Relaxed structures from a DFT study of interstitial F at the C core of the basal 90° Shockley partial in SiC (P63mc)

They can include metastable forms and reference structures, such as a clean host or a free molecule. Learned potentials proposed many of the starting structures, and made any amorphous part.

The defect in the dipole's cell (C448FSi448, net moment 1 μB), relaxed in r2SCAN:
897
Lattice="19.5304 -20.1947 -1.4829 17.7455 20.1947 1.5496 0 0 12.3107" pbc="T T T"
Si 6.933 -4.886 -0.053
C 6.997 -3.041 -0.124
Si 5.352 -2.267 -0.102
C 19.101 -17.968 -0.026
Si 20.898 -17.342 -0.022
C 15.688 -15.426 -0.01
C 20.982 -15.448 0.001
Si 17.461 -14.802 -0.002
Si 22.773 -14.819 0.01
C 17.499 -12.909 0.018
C 22.813 -12.915 0.033
Si 15.736 -12.279 0.016
Si 21.04 -12.282 0.028
C 10.43 -10.423 0.019
C 15.738 -10.401 0.032
C 21.052 -10.388 0.044
Si 13.965 -9.786 0.03
Si 19.272 -9.759 0.042
C 8.652 -7.96 -0.001
C 13.945 -7.909 0.045
Si 10.427 -7.373 0.025
C 10.43 -5.529 0.04
C 31.815 -5.315 0.029
Si 28.181 -4.572 0.038
C 33.737 -2.811 -0.004
C 28.17 -2.6 0.003
Si 31.969 -2.15 -0.02
Si 26.388 -12.304 0.053
C 26.399 -10.388 0.057
Si 24.619 -9.741 0.055
C 19.252 -7.863 0.059
C 24.616 -7.825 0.067
C 29.974 -7.821 0.054
Si 15.699 -7.264 0.055
Si 21.023 -7.228 0.066
Si 26.4 -7.172 0.069
C 15.65 -5.381 0.077
C 20.97 -5.337 0.086
C 26.385 -5.252 0.082
Si 12.168 -4.853 0.066
Si 17.397 -4.73 0.084
Si 22.739 -4.69 0.094
C 12.153 -2.987 0.101
C 17.285 -2.838 0.107
C 22.622 -2.797 0.123
Si 10.406 -2.483 0.107
Si 15.49 -2.226 0.112
Si 20.795 -2.186 0.115
Si 26.225 -2.074 0.132
C 15.26 -0.34 0.139
C 20.576 -0.303 0.134
Si 18.769 0.322 0.122
Si 13.433 0.269 0.174
Si 24.045 0.37 0.193
C 10.06 -0.659 0.281
C 25.84 -0.22 0.3
C 8.608 -0.973 0.389
Si 7.965 -2.453 1.342
C 29.621 -0.195 1.304
C 2.937 -0.313 1.424
Si 4.766 0.303 1.384
Si 31.411 0.385 1.427
Si 18.242 -17.332 1.514
C 23.653 -15.46 1.548
C 18.327 -15.441 1.534
Si 14.832 -14.779 1.531
Si 20.108 -14.809 1.542
Si 7.771 -7.358 1.532
C 7.79 -5.503 1.509
C 4.448 -2.863 1.455
C 31 -2.758 1.532
Si 2.72 -2.21 1.456
Si 34.671 -2.185 1.529
Si 29.209 -2.05 1.501
C 34.88 -0.291 1.493
Si 36.682 0.334 1.507
C 4.936 2.191 1.453
C 31.585 2.273 1.501
Si 6.767 2.789 1.474
Si 33.358 2.881 1.516
Si 28.164 3.018 1.526
C 6.815 4.694 1.509
C 28.177 4.866 1.541
Si 29.947 5.447 1.54
Si 10.43 10.443 1.547
C 15.801 12.31 1.532
C 21.098 12.279 1.534
Si 17.586 12.932 1.529
Si 22.869 12.878 1.533
Si 12.244 12.976 1.53
C 22.904 14.749 1.509
C 17.647 14.825 1.508
Si 14.101 15.486 1.505
Si 19.439 15.453 1.503
C 19.559 17.351 1.476
Si 17.814 17.996 1.476
C 14.857 -12.898 1.551
C 20.151 -12.91 1.563
C 25.485 -12.928 1.586
Si 13.091 -12.277 1.551
Si 18.382 -12.283 1.561
Si 23.709 -12.284 1.577
C 13.09 -10.412 1.565
C 18.389 -10.394 1.577
C 23.724 -10.381 1.59
Si 11.315 -9.815 1.562
Si 16.614 -9.768 1.575
Si 21.941 -9.749 1.587
Si 27.291 -9.739 1.599
C 11.306 -7.956 1.57
C 16.591 -7.879 1.592
C 21.929 -7.847 1.603
C 27.297 -7.812 1.605
Si 13.059 -7.311 1.588
Si 18.353 -7.243 1.6
Si 23.707 -7.205 1.609
Si 29.081 -7.166 1.592
C 13.029 -5.442 1.613
C 18.298 -5.356 1.62
C 23.666 -5.307 1.627
C 29.094 -5.233 1.578
Si 9.567 -4.951 1.586
Si 14.759 -4.76 1.62
Si 20.056 -4.713 1.628
Si 30.926 -4.658 1.565
Si 25.446 -4.642 1.632
C 9.621 -3.138 1.633
Si 18.129 -2.203 1.649
C 10.468 2.075 1.649
C 15.933 2.199 1.642
C 21.247 2.229 1.642
C 26.429 2.388 1.638
Si 12.282 2.76 1.642
Si 17.697 2.836 1.634
Si 22.985 2.876 1.643
C 12.226 4.667 1.603
C 17.611 4.725 1.608
C 22.919 4.76 1.609
Si 8.625 5.294 1.565
Si 14.013 5.327 1.601
Si 19.376 5.364 1.605
Si 24.662 5.429 1.595
C 8.634 7.227 1.559
C 13.988 7.237 1.578
C 19.337 7.257 1.582
C 24.642 7.298 1.575
C 29.954 7.315 1.558
Si 12.202 7.866 1.57
Si 17.557 7.879 1.578
Si 22.868 7.892 1.577
Si 28.179 7.916 1.56
C 12.206 9.78 1.552
C 17.55 9.771 1.557
C 22.856 9.764 1.561
Si 15.776 10.407 1.552
Si 21.088 10.394 1.555
Si 26.398 10.373 1.561
C 14.663 -2.866 1.651
C 19.937 -2.82 1.651
C 25.352 -2.744 1.668
Si 12.878 -2.277 1.66
Si 23.487 -2.155 1.667
C 12.566 -0.389 1.733
C 17.92 -0.317 1.662
C 23.218 -0.278 1.718
Si 16.105 0.305 1.671
Si 21.418 0.339 1.678
Si 10.676 0.165 1.826
F 7.99 0.403 1.758
Si 26.622 0.544 1.881
Si 28.832 0.547 2.807
Si 6.948 -4.836 3.026
C 7.042 -2.941 2.952
Si 5.344 -2.243 2.986
C 5.522 -0.325 2.97
C 32.237 -0.263 2.98
Si 2.066 0.326 2.972
Si 34.035 0.349 3.026
C 2.235 2.217 2.998
C 29.007 2.393 3.043
Si 4.046 2.839 3.003
Si 30.766 2.941 3.047
C 14.978 14.842 3.048
C 20.294 14.811 3.046
Si 22.078 15.426 3.04
Si 16.781 15.466 3.043
C 16.898 17.364 3.019
C 19.099 -17.969 3.052
Si 20.893 -17.341 3.059
C 15.688 -15.427 3.067
C 20.98 -15.447 3.08
Si 17.461 -14.802 3.076
Si 22.77 -14.815 3.092
C 17.499 -12.909 3.095
C 22.813 -12.911 3.112
Si 15.736 -12.279 3.094
Si 21.039 -12.281 3.106
Si 26.384 -12.299 3.135
C 10.429 -10.422 3.098
C 15.738 -10.401 3.11
C 21.051 -10.386 3.122
C 26.398 -10.385 3.136
Si 13.965 -9.786 3.109
Si 19.272 -9.759 3.12
Si 24.618 -9.738 3.133
C 8.65 -7.958 3.078
C 13.946 -7.91 3.125
C 19.252 -7.863 3.136
C 24.616 -7.824 3.145
C 29.974 -7.821 3.132
Si 10.426 -7.37 3.111
Si 15.699 -7.263 3.133
Si 21.023 -7.227 3.144
Si 26.4 -7.172 3.147
C 10.42 -5.526 3.134
C 31.815 -5.315 3.107
Si 12.143 -4.828 3.15
Si 28.181 -4.572 3.115
C 33.738 -2.811 3.073
C 28.17 -2.6 3.08
Si 31.969 -2.15 3.057
Si 7.219 0.421 3.139
C 34.204 2.239 3.053
C 7.586 2.264 3.128
C 9.516 4.639 3.127
C 14.929 4.707 3.145
C 20.273 4.737 3.148
C 25.544 4.83 3.135
C 30.811 4.814 3.074
Si 11.313 5.3 3.134
Si 5.923 5.356 3.054
Si 16.705 5.351 3.142
Si 22.028 5.381 3.143
Si 27.299 5.463 3.09
C 11.308 7.224 3.112
C 16.668 7.251 3.119
C 21.994 7.266 3.12
C 27.294 7.323 3.098
Si 9.529 7.874 3.099
Si 14.882 7.871 3.114
Si 20.218 7.883 3.118
Si 25.519 7.909 3.11
C 9.537 9.795 3.087
C 14.881 9.772 3.094
C 20.207 9.767 3.098
C 25.511 9.769 3.102
Si 13.105 10.418 3.088
Si 18.439 10.404 3.092
Si 23.738 10.383 3.097
C 13.128 12.33 3.072
C 18.46 12.301 3.071
C 23.741 12.256 3.077
Si 14.922 12.945 3.067
Si 20.237 12.92 3.068
C 15.65 -5.38 3.156
C 20.97 -5.337 3.163
C 26.385 -5.252 3.159
Si 17.396 -4.729 3.162
Si 22.739 -4.69 3.172
C 12.087 -2.938 3.193
C 17.282 -2.837 3.185
C 22.622 -2.797 3.201
Si 10.316 -2.42 3.203
Si 15.486 -2.222 3.191
Si 20.795 -2.186 3.193
Si 26.226 -2.074 3.21
C 15.249 -0.337 3.214
C 20.576 -0.303 3.212
Si 18.769 0.322 3.199
C 13.232 2.165 3.188
C 18.603 2.215 3.177
C 23.865 2.26 3.188
Si 9.509 2.708 3.167
Si 15.01 2.814 3.175
Si 20.354 2.851 3.176
Si 25.568 2.969 3.174
Si 13.414 0.271 3.25
Si 24.046 0.37 3.271
C 25.84 -0.22 3.377
C 9.858 -0.576 3.472
C 8.275 -0.542 4.216
C 29.621 -0.195 4.381
C 4.442 -2.87 4.529
Si 7.888 -2.378 4.51
Si 2.711 -2.212 4.539
C 2.887 -0.312 4.524
Si 4.675 0.319 4.516
Si 31.411 0.385 4.505
C 18.004 19.893 4.529
Si 18.241 -17.332 4.594
C 18.326 -15.441 4.613
C 23.644 -15.45 4.635
Si 14.832 -14.78 4.609
Si 20.106 -14.808 4.622
C 14.857 -12.898 4.629
C 20.15 -12.91 4.641
Si 13.091 -12.277 4.628
Si 18.382 -12.282 4.638
C 13.089 -10.413 4.643
Si 11.315 -9.814 4.64
C 11.307 -7.955 4.649
Si 7.769 -7.348 4.607
C 7.782 -5.487 4.586
Si 30.926 -4.658 4.643
C 31 -2.758 4.609
Si 34.67 -2.185 4.607
Si 29.21 -2.05 4.579
C 34.878 -0.291 4.571
Si 36.679 0.334 4.587
C 4.901 2.214 4.558
C 31.585 2.273 4.578
Si 6.721 2.882 4.621
Si 33.358 2.88 4.594
Si 28.165 3.018 4.603
C 6.792 4.754 4.624
C 28.177 4.866 4.618
Si 29.947 5.447 4.617
C 8.633 7.236 4.64
C 29.954 7.315 4.636
Si 12.202 7.867 4.648
Si 28.179 7.916 4.638
C 12.206 9.781 4.63
C 17.55 9.771 4.634
C 22.857 9.765 4.638
Si 10.43 10.444 4.625
Si 15.776 10.408 4.629
Si 21.09 10.398 4.632
Si 26.398 10.375 4.64
C 15.801 12.31 4.609
C 21.104 12.287 4.611
Si 17.586 12.933 4.606
Si 22.878 12.892 4.61
Si 12.243 12.977 4.608
C 17.648 14.826 4.586
C 22.919 14.774 4.586
Si 14.101 15.486 4.583
Si 19.439 15.454 4.58
C 19.558 17.354 4.552
Si 17.812 17.997 4.553
C 25.478 -12.911 4.676
Si 23.704 -12.277 4.659
C 18.389 -10.394 4.654
C 23.721 -10.376 4.668
Si 16.614 -9.767 4.653
Si 21.939 -9.747 4.665
Si 27.291 -9.738 4.678
C 16.592 -7.878 4.669
C 21.928 -7.845 4.68
C 27.297 -7.811 4.683
Si 13.058 -7.305 4.663
Si 18.354 -7.243 4.677
Si 23.707 -7.204 4.687
Si 29.081 -7.166 4.67
C 13.025 -5.431 4.685
C 18.299 -5.356 4.697
C 23.667 -5.306 4.705
C 29.094 -5.232 4.656
Si 9.546 -4.919 4.665
Si 14.757 -4.756 4.696
Si 20.056 -4.712 4.705
Si 25.447 -4.642 4.709
C 9.556 -3.083 4.723
C 14.655 -2.863 4.726
C 19.937 -2.82 4.728
C 25.352 -2.743 4.746
Si 12.87 -2.265 4.739
Si 18.129 -2.202 4.725
Si 23.488 -2.155 4.744
C 17.919 -0.317 4.737
Si 16.103 0.307 4.744
C 10.491 2.085 4.725
C 15.933 2.2 4.717
C 21.247 2.23 4.719
C 26.429 2.388 4.715
Si 12.293 2.766 4.717
Si 17.697 2.836 4.711
Si 22.985 2.876 4.721
C 12.229 4.671 4.68
C 17.611 4.725 4.685
C 22.919 4.76 4.686
Si 8.618 5.31 4.653
Si 14.015 5.33 4.679
Si 19.376 5.364 4.682
Si 24.662 5.429 4.672
C 13.989 7.239 4.656
C 19.337 7.257 4.659
C 24.641 7.299 4.653
Si 17.557 7.879 4.655
Si 22.868 7.893 4.655
C 12.562 -0.383 4.814
C 23.219 -0.278 4.796
Si 21.419 0.339 4.754
Si 10.68 0.178 4.924
Si 26.622 0.544 4.959
Si 7.471 0.232 5.871
Si 28.832 0.547 5.884
C 5.598 -0.346 5.985
C 19.095 -17.968 6.134
Si 20.888 -17.339 6.142
C 15.688 -15.427 6.145
Si 6.938 -4.849 6.114
C 7.011 -2.974 6.06
Si 5.332 -2.25 6.062
Si 31.969 -2.15 6.135
C 32.237 -0.263 6.058
Si 2.044 0.328 6.066
Si 34.034 0.348 6.106
C 7.661 2.134 6.088
C 2.221 2.221 6.084
C 34.203 2.238 6.131
C 29.007 2.393 6.121
Si 4.026 2.849 6.094
Si 30.766 2.941 6.124
Si 5.91 5.382 6.15
C 13.128 12.33 6.149
C 18.46 12.301 6.148
Si 14.921 12.945 6.145
Si 20.237 12.92 6.146
C 14.978 14.842 6.125
C 20.294 14.811 6.124
Si 22.076 15.426 6.119
Si 16.781 15.466 6.121
C 16.897 17.364 6.097
C 20.976 -15.445 6.161
Si 17.46 -14.802 6.154
Si 22.765 -14.814 6.174
C 17.499 -12.909 6.173
C 22.81 -12.91 6.192
Si 15.736 -12.279 6.171
Si 21.037 -12.28 6.186
Si 26.386 -12.296 6.216
C 10.428 -10.421 6.175
C 15.737 -10.4 6.187
C 21.051 -10.386 6.2
C 26.399 -10.383 6.216
Si 13.965 -9.784 6.185
Si 19.272 -9.758 6.198
Si 24.618 -9.738 6.211
C 8.65 -7.953 6.152
C 13.946 -7.907 6.199
C 19.252 -7.863 6.214
C 24.616 -7.823 6.223
C 29.974 -7.82 6.21
Si 10.424 -7.361 6.183
Si 15.7 -7.263 6.209
Si 21.023 -7.227 6.221
Si 26.4 -7.171 6.225
C 10.417 -5.512 6.202
C 15.65 -5.379 6.23
C 20.971 -5.337 6.24
C 26.385 -5.252 6.237
C 31.815 -5.315 6.185
Si 12.145 -4.825 6.226
Si 17.396 -4.729 6.239
Si 22.739 -4.69 6.249
Si 28.181 -4.572 6.193
C 33.737 -2.811 6.152
C 28.17 -2.6 6.158
Si 9.536 2.701 6.225
C 9.521 4.636 6.202
C 14.932 4.709 6.222
C 20.273 4.737 6.226
C 25.543 4.83 6.212
C 30.811 4.813 6.151
Si 11.316 5.3 6.212
Si 16.706 5.353 6.219
Si 22.028 5.381 6.221
Si 27.299 5.463 6.168
C 11.308 7.224 6.19
C 16.669 7.252 6.197
C 21.994 7.267 6.197
C 27.293 7.323 6.176
Si 9.53 7.875 6.179
Si 14.883 7.873 6.191
Si 20.218 7.884 6.194
Si 25.518 7.91 6.188
C 9.537 9.797 6.166
C 14.882 9.773 6.171
C 20.208 9.768 6.174
C 25.511 9.77 6.18
Si 13.105 10.418 6.166
Si 18.439 10.404 6.169
Si 23.739 10.386 6.174
C 23.742 12.261 6.154
C 12.09 -2.94 6.269
C 17.283 -2.836 6.261
C 22.623 -2.797 6.278
Si 10.326 -2.41 6.288
Si 15.487 -2.221 6.264
Si 20.796 -2.186 6.269
Si 26.225 -2.074 6.288
C 15.254 -0.336 6.289
C 20.577 -0.303 6.288
Si 13.423 0.274 6.326
Si 18.771 0.323 6.274
Si 24.046 0.37 6.349
C 13.24 2.168 6.263
C 18.603 2.215 6.253
C 23.865 2.26 6.266
Si 15.015 2.816 6.251
Si 20.355 2.851 6.253
Si 25.568 2.969 6.252
C 25.84 -0.22 6.455
C 9.903 -0.573 6.57
C 8.324 -0.56 7.234
C 29.621 -0.195 7.459
C 4.439 -2.873 7.61
Si 7.897 -2.392 7.59
Si 2.714 -2.212 7.616
C 2.921 -0.314 7.586
Si 4.743 0.304 7.552
Si 31.41 0.385 7.583
C 4.923 2.197 7.613
Si 6.762 2.794 7.627
C 19.555 17.35 7.633
Si 17.809 17.996 7.633
C 17.991 19.893 7.615
Si 18.239 -17.331 7.673
C 23.651 -15.462 7.706
C 18.324 -15.44 7.692
Si 14.831 -14.779 7.687
Si 20.104 -14.808 7.701
C 14.857 -12.897 7.706
C 20.149 -12.909 7.72
C 25.484 -12.933 7.745
Si 13.091 -12.277 7.705
Si 18.381 -12.282 7.716
Si 23.709 -12.285 7.735
C 13.089 -10.412 7.719
C 18.389 -10.394 7.732
C 23.724 -10.381 7.746
Si 11.315 -9.813 7.715
Si 16.614 -9.767 7.73
Si 21.941 -9.749 7.743
C 11.307 -7.953 7.721
C 16.592 -7.879 7.745
Si 7.77 -7.353 7.686
Si 13.059 -7.306 7.737
Si 29.081 -7.166 7.748
C 7.784 -5.497 7.665
C 29.094 -5.232 7.734
Si 9.548 -4.923 7.741
Si 30.926 -4.658 7.721
C 31 -2.758 7.687
Si 34.669 -2.185 7.686
Si 29.209 -2.05 7.657
C 34.875 -0.292 7.653
Si 36.675 0.335 7.671
C 31.585 2.273 7.656
Si 33.358 2.88 7.672
Si 28.165 3.018 7.681
C 6.809 4.7 7.67
C 28.177 4.866 7.696
Si 8.621 5.298 7.726
Si 24.661 5.429 7.75
Si 29.947 5.447 7.695
C 8.632 7.23 7.716
C 13.99 7.24 7.733
C 19.338 7.258 7.737
C 24.641 7.298 7.73
C 29.953 7.315 7.714
Si 12.203 7.867 7.726
Si 17.557 7.88 7.732
Si 22.868 7.894 7.732
Si 28.178 7.917 7.716
C 12.206 9.781 7.708
C 17.55 9.771 7.712
C 22.856 9.766 7.715
Si 10.43 10.444 7.703
Si 15.776 10.408 7.707
Si 21.089 10.397 7.71
Si 26.398 10.378 7.716
C 15.801 12.31 7.687
C 21.102 12.284 7.689
Si 17.586 12.932 7.684
Si 22.874 12.888 7.689
Si 12.244 12.977 7.686
C 17.647 14.825 7.663
C 22.912 14.766 7.665
Si 14.101 15.486 7.661
Si 19.438 15.452 7.659
Si 27.292 -9.738 7.757
C 21.929 -7.847 7.758
C 27.298 -7.811 7.761
Si 18.354 -7.243 7.754
Si 23.707 -7.205 7.765
C 13.027 -5.433 7.759
C 18.3 -5.356 7.773
C 23.667 -5.307 7.783
Si 14.759 -4.758 7.772
Si 20.057 -4.713 7.782
Si 25.447 -4.642 7.787
C 9.566 -3.092 7.797
C 14.663 -2.865 7.8
C 19.939 -2.82 7.805
C 25.352 -2.744 7.824
Si 12.88 -2.268 7.814
Si 18.132 -2.202 7.8
Si 23.488 -2.155 7.822
C 17.925 -0.317 7.812
Si 16.113 0.307 7.818
Si 21.418 0.339 7.832
C 10.509 2.084 7.795
C 15.938 2.201 7.794
C 21.246 2.229 7.797
C 26.429 2.388 7.793
Si 12.303 2.768 7.793
Si 17.699 2.837 7.788
Si 22.985 2.876 7.798
C 12.234 4.673 7.757
C 17.613 4.726 7.763
C 22.919 4.76 7.764
Si 14.018 5.331 7.756
Si 19.377 5.365 7.76
C 12.589 -0.383 7.891
C 23.218 -0.278 7.873
Si 10.719 0.178 8.008
Si 26.622 0.544 8.037
Si 7.488 0.224 8.843
C 5.622 -0.356 9.046
Si 28.831 0.547 8.962
C 7.023 -2.983 9.141
Si 5.346 -2.257 9.135
C 32.236 -0.263 9.137
Si 2.072 0.324 9.135
C 7.679 2.119 9.13
C 19.1 -17.968 9.209
Si 20.896 -17.341 9.214
C 15.687 -15.426 9.223
C 20.98 -15.447 9.236
Si 17.46 -14.801 9.232
Si 22.771 -14.82 9.246
Si 15.736 -12.279 9.249
C 8.652 -7.961 9.228
Si 6.942 -4.854 9.192
C 33.737 -2.811 9.23
C 28.17 -2.6 9.236
Si 31.968 -2.15 9.213
Si 34.032 0.349 9.185
C 2.234 2.217 9.156
C 34.201 2.239 9.21
C 29.007 2.393 9.198
Si 4.047 2.834 9.158
Si 30.765 2.941 9.202
C 30.811 4.813 9.229
Si 5.924 5.347 9.21
Si 27.299 5.463 9.245
C 9.537 9.795 9.243
C 14.882 9.773 9.249
Si 13.105 10.418 9.244
Si 18.438 10.403 9.247
C 13.128 12.33 9.227
C 18.459 12.3 9.226
C 23.741 12.258 9.231
Si 14.921 12.945 9.223
Si 20.236 12.918 9.224
C 14.978 14.841 9.203
C 20.292 14.808 9.202
Si 22.074 15.423 9.197
Si 16.78 15.465 9.199
C 16.896 17.363 9.177
C 17.499 -12.909 9.251
C 22.812 -12.915 9.267
Si 21.039 -12.282 9.262
Si 26.388 -12.305 9.288
C 10.43 -10.423 9.251
C 15.738 -10.401 9.264
C 21.052 -10.387 9.277
C 26.4 -10.388 9.291
Si 13.965 -9.787 9.261
Si 19.272 -9.759 9.275
Si 24.619 -9.741 9.288
C 13.947 -7.911 9.273
C 19.252 -7.863 9.291
C 24.617 -7.825 9.3
C 29.974 -7.821 9.288
Si 10.426 -7.368 9.258
Si 15.701 -7.264 9.286
Si 21.023 -7.228 9.299
Si 26.4 -7.172 9.303
C 10.422 -5.522 9.274
C 15.654 -5.382 9.306
C 20.97 -5.337 9.318
C 26.385 -5.252 9.315
C 31.814 -5.315 9.262
Si 12.149 -4.833 9.301
Si 17.399 -4.73 9.315
Si 22.739 -4.69 9.327
Si 28.181 -4.572 9.271
C 12.104 -2.949 9.341
C 17.29 -2.838 9.336
Si 15.498 -2.223 9.338
Si 20.795 -2.186 9.348
C 13.249 2.167 9.34
C 18.602 2.214 9.332
C 23.864 2.26 9.344
Si 9.548 2.69 9.292
Si 15.02 2.817 9.329
Si 20.354 2.851 9.331
Si 25.568 2.969 9.329
C 9.526 4.628 9.277
C 14.934 4.71 9.3
C 20.273 4.737 9.304
C 25.543 4.83 9.29
Si 11.319 5.298 9.288
Si 16.708 5.353 9.297
Si 22.028 5.381 9.298
C 11.309 7.223 9.267
C 16.67 7.252 9.274
C 21.994 7.266 9.275
C 27.293 7.322 9.253
Si 9.53 7.872 9.255
Si 14.884 7.873 9.269
Si 20.218 7.883 9.272
Si 25.519 7.909 9.265
C 20.207 9.767 9.252
C 25.511 9.769 9.256
Si 23.738 10.384 9.251
C 22.622 -2.797 9.356
Si 10.343 -2.422 9.357
Si 26.225 -2.074 9.365
C 15.275 -0.338 9.362
C 20.576 -0.303 9.367
Si 13.457 0.272 9.396
Si 18.77 0.322 9.353
Si 24.045 0.37 9.426
C 25.84 -0.219 9.533
C 9.927 -0.583 9.621
C 8.359 -0.561 10.184
C 29.62 -0.195 10.537
Si 4.775 0.291 10.623
Si 18.241 -17.332 10.749
C 7.788 -5.514 10.738
C 4.441 -2.876 10.684
Si 7.924 -2.386 10.674
Si 2.719 -2.213 10.691
Si 29.209 -2.05 10.735
C 2.942 -0.316 10.663
C 34.879 -0.291 10.728
Si 36.682 0.334 10.744
Si 31.41 0.385 10.661
C 4.939 2.186 10.685
C 31.584 2.273 10.734
Si 6.779 2.778 10.686
C 6.817 4.686 10.742
C 17.646 14.825 10.741
C 22.913 14.762 10.742
Si 14.101 15.486 10.739
Si 19.437 15.452 10.737
C 19.556 17.351 10.71
Si 17.812 17.996 10.711
C 18.006 19.893 10.689
C 23.655 -15.465 10.78
C 18.326 -15.44 10.768
Si 14.831 -14.779 10.765
Si 20.107 -14.809 10.776
C 14.857 -12.898 10.784
C 20.15 -12.91 10.796
C 25.486 -12.935 10.819
Si 13.092 -12.277 10.783
Si 18.382 -12.282 10.794
Si 23.711 -12.287 10.81
C 13.09 -10.413 10.797
C 18.389 -10.394 10.81
C 23.725 -10.383 10.823
Si 11.315 -9.816 10.792
Si 16.614 -9.768 10.808
Si 21.942 -9.75 10.82
Si 27.292 -9.74 10.833
C 11.308 -7.958 10.798
C 16.591 -7.879 10.824
C 21.929 -7.847 10.836
C 27.297 -7.813 10.838
Si 7.772 -7.364 10.761
Si 13.061 -7.313 10.813
Si 18.354 -7.244 10.832
Si 23.707 -7.205 10.842
Si 29.081 -7.167 10.825
C 13.035 -5.445 10.831
C 29.094 -5.233 10.812
Si 9.552 -4.936 10.813
Si 14.765 -4.762 10.848
Si 30.926 -4.658 10.798
C 31 -2.758 10.765
Si 34.671 -2.185 10.763
Si 33.357 2.881 10.75
Si 28.164 3.018 10.759
C 12.236 4.672 10.834
C 17.611 4.725 10.841
C 22.919 4.76 10.842
C 28.177 4.866 10.773
Si 8.626 5.292 10.799
Si 14.018 5.331 10.833
Si 19.376 5.364 10.838
Si 24.662 5.429 10.827
Si 29.947 5.447 10.773
C 8.634 7.225 10.793
C 13.99 7.239 10.811
C 19.337 7.257 10.814
C 24.642 7.298 10.808
C 29.954 7.315 10.791
Si 12.203 7.866 10.804
Si 17.557 7.879 10.81
Si 22.868 7.892 10.81
Si 28.179 7.915 10.793
C 12.207 9.78 10.786
C 17.55 9.77 10.79
C 22.856 9.764 10.793
Si 10.43 10.443 10.78
Si 15.776 10.407 10.785
Si 21.089 10.396 10.788
Si 26.399 10.373 10.793
C 15.801 12.31 10.765
C 21.101 12.283 10.767
Si 17.586 12.932 10.762
Si 22.874 12.885 10.766
Si 12.244 12.976 10.764
C 18.299 -5.357 10.853
C 23.666 -5.307 10.86
Si 20.056 -4.713 10.861
Si 25.446 -4.642 10.865
C 9.588 -3.111 10.864
C 14.679 -2.87 10.873
C 19.938 -2.821 10.884
C 25.352 -2.744 10.901
Si 12.902 -2.28 10.884
Si 18.131 -2.203 10.88
Si 23.487 -2.155 10.9
C 12.633 -0.392 10.947
C 17.923 -0.318 10.894
Si 16.11 0.305 10.901
Si 21.417 0.338 10.911
C 10.52 2.07 10.868
C 15.934 2.199 10.875
C 21.246 2.229 10.875
C 26.429 2.388 10.871
Si 12.305 2.767 10.868
Si 17.697 2.836 10.868
Si 22.984 2.876 10.876
C 23.218 -0.278 10.951
Si 10.797 0.156 11.04
Si 26.622 0.544 11.115
Si 7.541 0.197 11.84
Si 28.831 0.547 12.04
C 5.665 -0.369 12.134
C 32.237 -0.263 12.213
Si 2.075 0.324 12.205
C 7.692 2.106 12.206
C 2.24 2.217 12.23
Si 4.054 2.832 12.228
Si 34.034 0.349 12.26
C 34.203 2.239 12.287
C 29.007 2.393 12.276
Si 30.765 2.941 12.28
C 30.811 4.814 12.307
Si 5.928 5.344 12.281
Si 27.299 5.463 12.323
C 11.309 7.221 12.344
C 27.294 7.322 12.331
Si 9.53 7.87 12.331
Si 14.882 7.872 12.347
Si 20.218 7.882 12.35
Si 25.519 7.909 12.343
C 9.537 9.793 12.32
C 14.882 9.772 12.327
C 20.207 9.765 12.33
C 25.512 9.768 12.334
Si 13.105 10.418 12.322
Si 18.438 10.403 12.325
Si 23.738 10.381 12.329
C 13.128 12.33 12.305
C 18.458 12.299 12.304
C 23.741 12.253 12.309
Si 14.921 12.945 12.3
Si 20.236 12.917 12.301
C 14.978 14.841 12.281
C 20.291 14.807 12.279
Si 22.074 15.42 12.273
Si 16.781 15.466 12.277
C 16.897 17.364 12.254
C 13.235 2.164 12.425
C 18.602 2.214 12.411
C 23.865 2.26 12.421
Si 9.544 2.686 12.361
Si 15.012 2.814 12.41
Si 20.354 2.851 12.409
Si 25.568 2.969 12.407
C 9.526 4.627 12.352
C 14.93 4.707 12.379
C 20.273 4.737 12.382
C 25.544 4.83 12.368
Si 11.317 5.296 12.364
Si 16.705 5.351 12.375
Si 22.028 5.381 12.376
C 16.669 7.251 12.353
C 21.994 7.266 12.353
C 18.009 19.893 13.764
